Relaxed structures: Fddd TiSi2(010) on P63/mmc SrCuAs(0001)

3 cells of TiSi2(010) on 4 of SrCuAs(0001), with [001] along [11-20]; the film is strained by +2.5% and −0.3% in the plane and +0.1% along its normal. The learned potential PET-MAD placed the film on the substrate, for up to three pairs of terminations. DFT then relaxed up to 6 Å on each side of the interface, with the rest of the substrate held and the rest of the film rigid, and the same atoms of each slab alone.

The interface (24 As, 24 Cu, 36 Si, 24 Sr and 18 Ti atoms), relaxed in r2SCAN+rVV10:
126
Lattice="-8.484 0 0 4.242 -7.3473 0 0 0 51.84" pbc="T T F"
Sr -4.182 -7.31 6.792
Sr -6.303 -3.636 6.792
As 2.095 -6.137 8.469
Cu -0.058 -4.932 8.484
As -0.026 -2.463 8.469
Cu -2.179 -1.258 8.484
As -2.114 -6.118 8.608
Cu -4.187 -4.866 8.621
As -4.235 -2.444 8.608
Cu -6.308 -1.192 8.621
Sr 0.011 -7.341 10.652
Sr -2.11 -3.667 10.652
Sr 2.11 -3.68 10.688
Sr -0.01 -0.006 10.688
Cu -2.121 -6.123 12.783
Cu 2.121 -6.123 12.783
As -4.242 -4.898 12.783
As 0 -4.898 12.783
Cu -4.242 -2.449 12.783
Cu 0 -2.449 12.783
As -6.363 -1.225 12.783
As -2.121 -1.225 12.783
Sr -2.121 -3.674 14.911
Sr 2.121 -3.674 14.911
Sr -4.242 0 14.911
Sr 0 0 14.911
As -2.121 -6.123 17.039
As 2.121 -6.123 17.039
Cu -4.242 -4.898 17.039
Cu 0 -4.898 17.039
As -4.242 -2.449 17.039
As 0 -2.449 17.039
Cu -6.363 -1.225 17.039
Cu -2.121 -1.225 17.039
Sr -2.121 -3.674 19.167
Sr 2.121 -3.674 19.167
Sr -4.242 0 19.167
Sr 0 0 19.167
Cu -2.121 -6.123 21.295
Cu 2.121 -6.123 21.295
As -4.242 -4.898 21.295
As 0 -4.898 21.295
Cu -4.242 -2.449 21.295
Cu 0 -2.449 21.295
As -6.363 -1.225 21.295
As -2.121 -1.225 21.295
Sr -2.121 -3.674 23.423
Sr 2.121 -3.674 23.423
Sr -4.242 0 23.423
Sr 0 0 23.423
As -2.121 -6.123 25.551
As 2.121 -6.123 25.551
Cu -4.242 -4.898 25.551
Cu 0 -4.898 25.551
As -4.242 -2.449 25.551
As 0 -2.449 25.551
Cu -6.363 -1.225 25.551
Cu -2.121 -1.225 25.551
Sr -2.119 -3.659 27.72
Sr 2.104 -3.681 27.736
Sr -4.227 -0.005 27.721
Sr -0.031 -0.006 27.744
As -6.365 -1.237 29.742
Cu -2.209 -6.141 29.764
As -4.246 -4.899 29.761
As -0.007 -4.9 29.76
Cu -4.314 -2.46 29.829
Cu 2.112 -6.06 29.939
Cu -0.002 -2.39 29.921
As -2.116 -1.213 29.89
Sr -0.163 -7.31 31.835
Sr -2.152 -3.757 31.823
Si -3.324 -7.014 33.816
Si 0.671 -4.553 33.831
Si -3.511 -2.017 34.043
Ti -5.748 -3.183 34.454
Ti -1.412 -0.647 34.466
Ti -1.453 -5.606 34.685
Si -3.637 -4.451 35.002
Si 0.67 -6.857 35.116
Si 0.614 -1.994 35.082
Si -1.538 -3.123 35.585
Si -5.744 -0.73 35.576
Si 2.73 -5.579 35.661
Ti -3.625 -6.829 36.485
Ti 0.599 -4.38 36.504
Ti -3.634 -1.926 36.564
Si -5.756 -3.178 37.19
Si -1.485 -0.707 37.197
Si -1.507 -5.614 37.288
Si 0.622 -6.832 37.813
Si -3.636 -4.38 37.8
Si 0.617 -1.937 37.775
Ti 2.739 -5.613 38.508
Ti -1.511 -3.162 38.491
Ti -5.748 -0.719 38.494
Si -3.624 -6.836 39.254
Si 0.618 -4.387 39.254
Si -3.624 -1.938 39.254
Si -1.502 -5.611 39.889
Si -5.744 -3.162 39.889
Si -1.502 -0.713 39.889
Ti 0.616 -6.835 40.602
Ti -3.626 -4.386 40.602
Ti 0.616 -1.937 40.602
Si 2.74 -5.61 41.284
Si -1.502 -3.161 41.284
Si -5.745 -0.712 41.284
Si -3.621 -6.849 41.873
Si 0.621 -4.4 41.873
Si -3.621 -1.951 41.873
Ti -1.515 -5.604 42.624
Ti -5.757 -3.155 42.624
Ti -1.515 -0.706 42.624
Si 0.622 -6.832 43.442
Si -3.62 -4.383 43.442
Si 0.622 -1.934 43.442
Si 2.71 -5.681 43.792
Si -1.531 -3.232 43.792
Si -5.774 -0.782 43.792
Ti -3.585 -6.825 44.604
Ti 0.657 -4.376 44.604
Ti -3.585 -1.926 44.604
Si -1.049 -6.259 45.202
Si -5.291 -3.81 45.202
Si -1.049 -1.361 45.202

The strained slab of Fddd TiSi2(010) alone (36 Si and 18 Ti atoms), relaxed in r2SCAN+rVV10:
54
Lattice="-8.484 0 0 4.242 -7.3473 0 0 0 25.6" pbc="T T F"
Si -3.345 -7.122 7.148
Si 0.897 -4.673 7.148
Si -3.344 -2.224 7.148
Ti -1.46 -5.552 7.745
Ti -5.702 -3.103 7.745
Ti -1.46 -0.654 7.745
Si 0.588 -6.889 8.346
Si -3.654 -4.44 8.346
Si 0.588 -1.991 8.346
Si 2.677 -5.541 8.866
Si -1.565 -3.092 8.866
Si -5.807 -0.643 8.866
Ti -3.691 -6.779 9.748
Ti 0.551 -4.33 9.748
Ti -3.691 -1.881 9.748
Si -1.548 -5.586 10.451
Si -5.79 -3.137 10.451
Si -1.548 -0.688 10.451
Si 0.57 -6.798 11.023
Si -3.672 -4.349 11.023
Si 0.57 -1.9 11.023
Ti 2.682 -5.57 11.726
Ti -1.56 -3.121 11.726
Ti -5.802 -0.672 11.726
Si -3.676 -6.794 12.484
Si 0.566 -4.345 12.484
Si -3.676 -1.896 12.484
Si -1.554 -5.57 13.119
Si -5.796 -3.121 13.119
Si -1.554 -0.671 13.119
Ti 0.564 -6.794 13.832
Ti -3.678 -4.345 13.832
Ti 0.564 -1.896 13.832
Si 2.687 -5.569 14.514
Si -1.555 -3.12 14.514
Si -5.797 -0.67 14.514
Si -3.673 -6.808 15.102
Si 0.569 -4.359 15.102
Si -3.673 -1.909 15.102
Ti -1.567 -5.562 15.854
Ti -5.809 -3.113 15.854
Ti -1.567 -0.664 15.854
Si 0.57 -6.79 16.672
Si -3.672 -4.341 16.672
Si 0.57 -1.892 16.672
Si 2.658 -5.639 17.022
Si -1.584 -3.19 17.022
Si -5.826 -0.741 17.022
Ti -3.637 -6.783 17.834
Ti 0.605 -4.334 17.834
Ti -3.637 -1.885 17.834
Si -1.101 -6.217 18.432
Si -5.343 -3.768 18.432
Si -1.101 -1.319 18.432
